Relaxed surfaces of MnInPd4 (Cmcm)

Miller indices refer to the conventional cell with roughly a = 4.1 Å, b = 12.2 Å, c = 7.5 Å. A slab's termination, or an adsorbate's site, needn't be the most stable one. Unless it was free, the lattice is the bulk crystal's, which may come from another functional.

A (010) slab with O added as an adsorbate (In8Mn8OPd32, net moment 0.5 μB), relaxed in RPBE with the first 32 atoms held:
49
Lattice="-8.2532 0 0 -4.1266 -7.7481 0 0 0 24.719" pbc="T T F"
In -8.253 -1.937 5.899
In -4.127 -1.937 5.899
Pd -10.317 -7.736 6.01
Pd -6.19 -7.736 6.01
Pd -10.317 -3.886 6.01
Pd -6.19 -3.886 6.01
Mn -8.253 -5.811 6.158
Mn -4.127 -5.811 6.158
Pd -10.317 -5.811 7.986
Pd -6.19 -5.811 7.986
Pd -8.253 -3.846 8.017
Pd -4.127 -3.846 8.017
Pd -8.253 -0.028 8.017
Pd -4.127 -0.028 8.017
Pd -6.19 -1.937 8.055
Pd -2.063 -1.937 8.055
Mn -8.253 -1.937 9.937
Mn -4.127 -1.937 9.937
In -8.253 -5.811 9.993
In -4.127 -5.811 9.993
Pd -6.19 -3.84 10.114
Pd -2.063 -3.84 10.114
Pd -6.19 -0.034 10.114
Pd -2.063 -0.034 10.114
Pd -8.253 -7.715 12.105
Pd -4.127 -7.715 12.105
Pd -8.253 -3.907 12.105
Pd -4.127 -3.907 12.105
In -6.19 -1.937 12.226
In -2.063 -1.937 12.226
Mn -10.317 -5.811 12.282
Mn -6.19 -5.811 12.282
Pd -4.127 -1.937 14.137
Pd -10.327 -7.737 14.208
Pd -6.18 -7.737 14.208
Pd -8.253 -5.795 14.156
Pd -4.127 -5.827 14.156
Pd -10.306 -3.885 14.208
Pd -6.2 -3.885 14.208
Pd -8.253 -1.937 14.3
Pd -8.253 -7.604 16.186
Pd -4.127 -4.018 16.186
Pd -8.253 -3.87 16.233
Mn -5.926 -1.937 16.185
Mn -2.327 -1.937 16.185
Pd -8.253 -0.004 16.233
In -10.317 -5.811 16.331
In -6.19 -5.811 16.331
O -4.127 -1.937 17.106

A (010) slab with O added as an adsorbate (In8Mn8OPd32, net moment 1.2 μB), relaxed in RPBE with the first 32 atoms held:
49
Lattice="-8.2532 0 0 -4.1266 -7.7481 0 0 0 24.719" pbc="T T F"
In -8.253 -1.937 5.899
In -4.127 -1.937 5.899
Pd -10.317 -7.736 6.01
Pd -6.19 -7.736 6.01
Pd -10.317 -3.886 6.01
Pd -6.19 -3.886 6.01
Mn -8.253 -5.811 6.158
Mn -4.127 -5.811 6.158
Pd -10.317 -5.811 7.986
Pd -6.19 -5.811 7.986
Pd -8.253 -3.846 8.017
Pd -4.127 -3.846 8.017
Pd -8.253 -0.028 8.017
Pd -4.127 -0.028 8.017
Pd -6.19 -1.937 8.055
Pd -2.063 -1.937 8.055
Mn -8.253 -1.937 9.937
Mn -4.127 -1.937 9.937
In -8.253 -5.811 9.993
In -4.127 -5.811 9.993
Pd -6.19 -3.84 10.114
Pd -2.063 -3.84 10.114
Pd -6.19 -0.034 10.114
Pd -2.063 -0.034 10.114
Pd -8.253 -7.715 12.105
Pd -4.127 -7.715 12.105
Pd -8.253 -3.907 12.105
Pd -4.127 -3.907 12.105
In -6.19 -1.937 12.226
In -2.063 -1.937 12.226
Mn -10.317 -5.811 12.282
Mn -6.19 -5.811 12.282
Pd -10.317 -7.728 14.193
Pd -6.19 -7.721 14.212
Pd -8.253 -5.811 14.157
Pd -4.127 -5.811 14.157
Pd -10.317 -3.901 14.212
Pd -6.19 -3.894 14.193
Pd -8.268 -1.937 14.249
Pd -4.112 -1.937 14.249
Mn -6.19 -1.937 16.05
Mn -2.063 -1.937 16.075
Pd -8.263 -7.731 16.208
Pd -4.117 -7.731 16.208
Pd -8.244 -3.892 16.208
Pd -4.136 -3.892 16.208
In -10.317 -5.83 16.326
In -6.19 -5.792 16.326
O -2.063 -1.937 17.709

A (010) slab with CO added as an adsorbate (CIn8Mn8OPd32), relaxed in RPBE with the first 32 atoms held:
50
Lattice="-8.2532 0 0 -4.1266 -7.7481 0 0 0 24.719" pbc="T T F"
In -8.253 -1.937 5.899
In -4.127 -1.937 5.899
Pd -10.317 -7.736 6.01
Pd -6.19 -7.736 6.01
Pd -10.317 -3.886 6.01
Pd -6.19 -3.886 6.01
Mn -8.253 -5.811 6.158
Mn -4.127 -5.811 6.158
Pd -10.317 -5.811 7.986
Pd -6.19 -5.811 7.986
Pd -8.253 -3.846 8.017
Pd -4.127 -3.846 8.017
Pd -8.253 -0.028 8.017
Pd -4.127 -0.028 8.017
Pd -6.19 -1.937 8.055
Pd -2.063 -1.937 8.055
Mn -8.253 -1.937 9.937
Mn -4.127 -1.937 9.937
In -8.253 -5.811 9.993
In -4.127 -5.811 9.993
Pd -6.19 -3.84 10.114
Pd -2.063 -3.84 10.114
Pd -6.19 -0.034 10.114
Pd -2.063 -0.034 10.114
Pd -8.253 -7.715 12.105
Pd -4.127 -7.715 12.105
Pd -8.253 -3.907 12.105
Pd -4.127 -3.907 12.105
In -6.19 -1.937 12.226
In -2.063 -1.937 12.226
Mn -10.317 -5.811 12.282
Mn -6.19 -5.811 12.282
Pd -10.332 -7.716 14.203
Pd -6.176 -7.717 14.203
Pd -8.254 -5.866 14.224
Pd -4.128 -5.756 14.224
Pd -10.302 -3.905 14.203
Pd -6.206 -3.906 14.203
Pd -8.254 -1.937 14.215
Pd -4.126 -1.937 14.161
Mn -6.291 -1.937 16.036
Mn -1.965 -1.937 16.037
Pd -8.255 -3.874 16.213
Pd -0.001 0 16.213
In -10.318 -5.81 16.294
In -6.192 -5.812 16.294
Pd -4.13 -3.649 16.292
Pd -4.13 -0.225 16.292
C -4.157 -1.937 17.499
O -4.157 -1.937 18.69
